Relaxed structures from a DFT study of the aqueous cleavage of the Si-C bond of SiF3-CH3 (a cluster model of a low-k organosilicate) by OH⁻; 6 further explicit waters

They can include metastable forms and fragments. Learned potentials proposed many of the starting structures.

The reactants' complex (1 C, 3 F, 16 H, 7 O and 1 Si atoms, charge -1, singlet), relaxed in B3LYP-D4 in a continuum of water:
28
pbc="F F F"
F 1.321 1.309 2.721
Si -0.225 1.712 2.683
F -0.96 0.81 3.778
F -0.259 3.187 3.315
C -0.98 1.679 1.032
O 0.116 -1.537 1.952
O 2.233 -0.952 0.236
O -0.084 1.29 -2.441
O 1.251 -2.423 -1.879
O 2.076 1.612 -0.839
O -2.085 -1.641 0.234
O -0.963 -1.101 -2.041
H -0.541 2.476 0.413
H -0.808 0.712 0.544
H -2.064 1.853 1.116
H 0.867 -1.295 1.363
H 1.936 -1.505 -0.528
H 2.188 -0.026 -0.099
H -0.788 1.897 -2.169
H -0.466 0.348 -2.287
H 0.349 -1.945 -1.973
H 1.034 -3.324 -1.595
H 1.266 1.531 -1.412
H 1.849 2.286 -0.181
H -0.666 -1.573 1.355
H -2.411 -2.551 0.176
H -1.51 -1.38 -2.789
H -1.677 -1.446 -0.684

The products' complex (1 C, 3 F, 16 H, 7 O and 1 Si atoms, charge -1, singlet), relaxed in B3LYP-D4 in a continuum of water:
28
pbc="F F F"
F 0.42 0.323 1.663
Si 0.688 -1.296 1.132
F 0.257 -1.798 2.636
F 0.983 -2.919 0.704
C -3.113 -0.113 2.173
O 2.282 -0.875 0.822
O -1.273 1.214 -1.136
O -0.479 -1.188 -0.042
O 2.513 1.27 -1.002
O 0.536 2.714 0.437
O 0.7 0.565 -3.013
O 0.123 -2.136 -2.533
H -3.033 -1.146 1.803
H -4.149 0.09 2.479
H -2.441 0.018 3.033
H 2.818 -1.616 0.502
H -0.811 1.901 -0.614
H -0.657 1.044 -1.889
H -2.82 0.582 1.373
H -0.819 -0.289 -0.275
H 1.946 1.936 -0.561
H 2.501 0.512 -0.376
H 0.536 3.507 0.994
H 0.514 1.949 1.051
H 0.575 -0.408 -2.936
H 1.402 0.78 -2.355
H 0.896 -2.717 -2.474
H -0.096 -1.904 -1.596

An intermediate (1 C, 3 F, 16 H, 7 O and 1 Si atoms, charge -1, singlet), relaxed in B3LYP-D4 in a continuum of water:
28
pbc="F F F"
F 0.806 3.046 0.341
Si -0.468 1.962 0.729
F 0.532 1.296 1.89
F -1.643 0.721 1.204
C -1.66 3.31 1.23
O 1.01 -1.94 -2.296
O 2.133 0.419 -1.564
O -1.491 -1.929 1.071
O 1.083 -2.753 0.394
O -0.371 1.317 -0.809
O -1.556 -1.074 -1.616
O 2.566 -0.511 1.049
H -1.707 3.358 2.332
H -1.36 4.302 0.862
H -2.679 3.089 0.877
H -1.666 -1.53 -0.756
H 1.366 -2.336 -3.105
H 1.265 0.843 -1.366
H -2.138 -2.371 1.64
H -1.562 -0.965 1.265
H 0.173 -2.518 0.684
H 1.073 -2.609 -0.578
H 1.506 -1.089 -2.154
H -0.907 0.514 -1.01
H -0.713 -1.435 -1.971
H 2.049 -1.337 0.882
H 1.922 0.101 1.451
H 2.437 0.121 -0.676

An intermediate (1 C, 3 F, 16 H, 7 O and 1 Si atoms, charge -1, singlet), relaxed in B3LYP-D4 in a continuum of water:
28
pbc="F F F"
F -2.831 -0.402 1.585
Si -1.936 0.239 0.247
F -0.907 0.728 -1.085
F -3.298 0.158 -0.787
C -2.2 2.044 0.813
O 1.527 -1.754 1.366
O 1.553 2.241 1.192
O -0.028 -2.169 -2.229
O -0.296 0.26 1.467
O -1.421 -1.398 -0.128
O 2.367 -1.472 -1.225
O 1.716 1.245 -1.34
H -3.167 2.429 0.449
H -1.418 2.723 0.437
H -2.211 2.13 1.912
H 1.93 -1.694 0.466
H 2.243 -1.528 1.979
H 1.207 3.144 1.128
H 1.54 -1.805 -1.672
H -0.166 -3.123 -2.325
H 0.29 1.058 1.411
H 0.318 -0.518 1.39
H -0.596 -1.896 -1.446
H -1.905 -2.057 0.386
H 3.105 -1.962 -1.618
H 2.107 0.344 -1.323
H 0.749 1.071 -1.306
H 1.727 1.963 0.256
